Relaxed structures: Fm-3m Ni(100) on Fd-3m LaRu2(100)

5 cells of Ni(100) on 1 of LaRu2(100), with [031] along [011]; the film is strained by −1.3% and −1.3% in the plane and +1.4% along its normal. The learned potential PET-MAD placed the film on the substrate, for up to three pairs of terminations. DFT then relaxed up to 6 Å on each side of the interface, with the rest of the substrate held and the rest of the film rigid, and the same atoms of each slab alone.

The interface (7 La, 35 Ni and 14 Ru atoms), relaxed in r2SCAN+rVV10:
56
Lattice="5.4147 0 0 0 5.4147 0 0 0 38.4" pbc="T T F"
La 2.694 5.404 6.863
Ru 0.001 1.439 7.888
Ru 5.404 3.933 7.893
La 2.705 2.697 8.788
Ru 1.403 5.405 9.577
Ru 4.022 5.403 9.574
La 0 2.7 10.688
Ru 2.704 1.301 11.618
Ru 2.708 4.082 11.621
La 0 0 12.513
Ru 1.354 2.707 13.471
Ru 4.061 2.707 13.471
La 2.707 5.41 14.48
Ru 0.02 1.421 15.413
Ru 5.39 3.965 15.407
La 2.702 2.696 16.343
Ru 1.187 0.017 17.353
Ru 4.204 5.37 17.356
La 5.406 2.694 18.599
Ru 2.379 1.194 19.114
Ru 3.013 4.182 19.116
Ni 3.828 0.503 20.956
Ni 2.693 2.686 21.043
Ni 1.559 4.869 20.955
Ni 0.553 1.606 21.092
Ni 4.833 3.765 21.093
Ni 2.166 1.046 22.773
Ni 4.313 2.127 22.765
Ni 1.074 3.244 22.765
Ni 3.221 4.325 22.773
Ni 5.401 5.393 22.78
Ni 3.774 0.525 24.533
Ni 0.531 1.601 24.517
Ni 2.693 2.685 24.521
Ni 4.855 3.77 24.517
Ni 1.613 4.845 24.533
Ni 2.152 1.061 26.282
Ni 4.318 2.144 26.282
Ni 1.069 3.227 26.282
Ni 3.235 4.31 26.282
Ni 5.401 5.393 26.282
Ni 3.776 0.519 28.041
Ni 0.527 1.602 28.041
Ni 2.693 2.685 28.041
Ni 4.859 3.768 28.041
Ni 1.61 4.851 28.041
Ni 2.152 1.061 29.8
Ni 4.318 2.144 29.8
Ni 1.069 3.227 29.8
Ni 3.235 4.31 29.8
Ni 5.401 5.393 29.8
Ni 3.776 0.519 31.559
Ni 0.527 1.602 31.559
Ni 2.693 2.685 31.559
Ni 4.859 3.768 31.559
Ni 1.61 4.851 31.559

The slab of Fd-3m LaRu2(100) alone (7 La and 14 Ru atoms), relaxed in r2SCAN+rVV10:
21
Lattice="5.4147 0 0 0 5.4147 0 0 0 25.6" pbc="T T F"
La 2.694 5.404 6.797
Ru 0.001 1.439 7.822
Ru 5.404 3.933 7.827
La 2.705 2.697 8.722
Ru 1.403 5.405 9.511
Ru 4.022 5.403 9.508
La 0 2.7 10.622
Ru 2.704 1.301 11.552
Ru 2.708 4.082 11.555
La 0 0 12.447
Ru 1.354 2.707 13.405
Ru 4.061 2.707 13.405
La 2.705 5.402 14.427
Ru 5.408 1.456 15.436
Ru 5.413 3.916 15.436
La 2.707 2.685 16.262
Ru 1.178 5.401 17.379
Ru 4.247 5.4 17.376
Ru 2.712 1.335 18.758
Ru 2.708 3.897 18.782
La 0.005 2.753 18.91

The strained slab of Fm-3m Ni(100) alone (35 Ni atoms), relaxed in r2SCAN+rVV10:
35
Lattice="5.4147 0 0 0 5.4147 0 0 0 24" pbc="T T F"
Ni 3.773 0.518 6.764
Ni 0.525 1.601 6.764
Ni 2.69 2.684 6.764
Ni 4.856 3.767 6.764
Ni 1.608 4.849 6.764
Ni 2.149 1.059 8.466
Ni 4.315 2.142 8.466
Ni 1.066 3.225 8.466
Ni 3.232 4.308 8.466
Ni 5.398 5.391 8.466
Ni 3.773 0.518 10.239
Ni 0.525 1.601 10.239
Ni 2.69 2.684 10.239
Ni 4.856 3.767 10.239
Ni 1.608 4.85 10.239
Ni 2.149 1.059 12
Ni 4.315 2.142 12
Ni 1.066 3.225 12
Ni 3.232 4.308 12
Ni 5.398 5.391 12
Ni 3.773 0.518 13.759
Ni 0.525 1.601 13.759
Ni 2.69 2.684 13.759
Ni 4.856 3.767 13.759
Ni 1.608 4.85 13.759
Ni 2.149 1.059 15.518
Ni 4.315 2.142 15.518
Ni 1.066 3.225 15.518
Ni 3.232 4.308 15.518
Ni 5.398 5.391 15.518
Ni 3.773 0.518 17.277
Ni 0.525 1.601 17.277
Ni 2.69 2.684 17.277
Ni 4.856 3.767 17.277
Ni 1.608 4.85 17.277

The interface (7 La, 35 Ni and 14 Ru atoms), relaxed in r2SCAN+rVV10:
56
Lattice="5.4147 0 0 0 5.4147 0 0 0 38.4" pbc="T T F"
Ru 5.407 4.433 6.635
La 2.695 2.785 6.869
Ru 1.491 0.049 8.143
Ru 3.904 0.055 8.134
La 5.407 2.683 8.973
Ru 2.702 1.54 10.024
Ru 2.697 4.03 9.966
La 5.409 5.4 10.993
Ru 1.354 2.707 11.958
Ru 4.061 2.707 11.958
La 2.707 0 12.915
Ru 0 1.354 13.873
Ru 0 4.061 13.873
La 2.705 2.698 14.851
Ru 1.229 5.407 15.794
Ru 4.141 5.408 15.822
La 5.402 2.7 16.864
Ru 2.679 4.187 17.643
Ru 2.652 1.19 17.676
La 5.354 5.404 19.011
Ru 2.933 2.712 19.473
Ni 4.622 2.147 21.14
Ni 2.406 1.01 21.18
Ni 1.308 3.226 21.175
Ni 3.513 4.325 21.246
Ni 0.259 5.383 21.422
Ni 4.026 0.539 22.984
Ni 0.816 1.622 22.981
Ni 2.963 2.666 22.952
Ni 5.117 3.729 22.992
Ni 1.906 4.821 22.993
Ni 2.428 1.051 24.738
Ni 4.592 2.134 24.737
Ni 1.343 3.214 24.739
Ni 3.506 4.297 24.737
Ni 0.26 5.384 24.722
Ni 4.05 0.508 26.492
Ni 0.801 1.591 26.492
Ni 2.967 2.674 26.492
Ni 5.133 3.757 26.492
Ni 1.884 4.84 26.492
Ni 2.426 1.05 28.251
Ni 4.591 2.133 28.251
Ni 1.343 3.216 28.251
Ni 3.509 4.299 28.251
Ni 0.26 5.381 28.251
Ni 4.05 0.508 30.009
Ni 0.801 1.591 30.009
Ni 2.967 2.674 30.009
Ni 5.133 3.757 30.009
Ni 1.884 4.84 30.009
Ni 2.426 1.05 31.768
Ni 4.591 2.133 31.768
Ni 1.343 3.216 31.768
Ni 3.509 4.299 31.768
Ni 0.26 5.381 31.768

The slab of Fd-3m LaRu2(100) alone (7 La and 14 Ru atoms), relaxed in r2SCAN+rVV10:
21
Lattice="5.4147 0 0 0 5.4147 0 0 0 25.6" pbc="T T F"
Ru 5.407 4.433 6.513
La 2.695 2.785 6.747
Ru 1.491 0.049 8.022
Ru 3.904 0.055 8.013
La 5.407 2.683 8.851
Ru 2.697 4.03 9.844
Ru 2.702 1.54 9.902
La 5.409 5.4 10.871
Ru 1.354 2.707 11.837
Ru 4.061 2.707 11.837
La 2.707 0 12.794
Ru 0 1.354 13.751
Ru 0 4.061 13.751
La 2.716 2.708 14.701
Ru 1.209 0.002 15.695
Ru 4.13 5.414 15.736
La 0.029 2.708 16.701
Ru 2.679 1.197 17.604
Ru 2.678 4.233 17.599
La 0.001 0.004 18.81
Ru 3.558 2.721 19.143

The interface (7 La, 35 Ni and 14 Ru atoms), relaxed in r2SCAN+rVV10:
56
Lattice="5.4147 0 0 0 5.4147 0 0 0 38.4" pbc="T T F"
La 2.706 2.707 7.242
Ru 0.002 1.398 7.277
Ru 0.005 3.956 7.277
Ru 1.517 5.409 8.684
Ru 3.9 5.409 8.676
La 0.002 2.702 9.768
Ru 2.709 1.437 10.621
Ru 2.705 3.956 10.629
La 0 0 11.592
Ru 1.354 2.707 12.609
Ru 4.061 2.707 12.609
La 2.707 0 13.566
Ru 0.004 1.308 14.491
Ru 0.003 4.122 14.491
La 2.714 2.702 15.396
Ru 1.467 0.022 16.382
Ru 3.993 5.37 16.39
La 0.017 2.717 17.301
Ru 2.778 1.506 18.397
Ru 2.672 3.981 18.469
La 0.005 0.026 18.778
Ni 2.918 0.155 20.545
Ni 1.841 2.333 20.554
Ni 4.002 3.365 20.567
Ni 5.09 1.325 20.812
Ni 0.835 4.417 20.791
Ni 1.352 0.718 22.409
Ni 3.457 1.791 22.411
Ni 2.451 3.942 22.412
Ni 4.558 5.02 22.386
Ni 0.249 2.877 22.456
Ni 2.961 0.165 24.163
Ni 5.118 1.242 24.152
Ni 1.878 2.328 24.177
Ni 4.04 3.418 24.174
Ni 0.799 4.501 24.157
Ni 1.335 0.707 25.922
Ni 3.501 1.79 25.922
Ni 0.252 2.873 25.922
Ni 2.418 3.955 25.922
Ni 4.584 5.038 25.922
Ni 2.96 0.165 27.681
Ni 5.126 1.248 27.681
Ni 1.877 2.331 27.681
Ni 4.043 3.414 27.681
Ni 0.794 4.497 27.681
Ni 1.335 0.707 29.44
Ni 3.501 1.79 29.44
Ni 0.252 2.873 29.44
Ni 2.418 3.955 29.44
Ni 4.584 5.038 29.44
Ni 2.96 0.165 31.199
Ni 5.126 1.248 31.199
Ni 1.877 2.331 31.199
Ni 4.043 3.414 31.199
Ni 0.794 4.497 31.199

The slab of Fd-3m LaRu2(100) alone (7 La and 14 Ru atoms), relaxed in r2SCAN+rVV10:
21
Lattice="5.4147 0 0 0 5.4147 0 0 0 25.6" pbc="T T F"
La 2.706 2.707 6.719
Ru 0.002 1.398 6.754
Ru 0.005 3.956 6.754
Ru 1.517 5.409 8.161
Ru 3.9 5.409 8.153
La 0.002 2.702 9.245
Ru 2.709 1.437 10.098
Ru 2.705 3.956 10.105
La 0 0 11.069
Ru 1.354 2.707 12.086
Ru 4.061 2.707 12.086
La 2.707 0 13.043
Ru 0.009 1.335 13.968
Ru 0.01 4.072 13.963
La 2.716 2.705 14.896
Ru 4.107 5.411 15.884
Ru 1.215 5.411 16.045
La 5.394 2.704 16.856
Ru 2.6 1.417 17.673
Ru 2.599 3.99 17.677
La 4.326 5.411 18.98
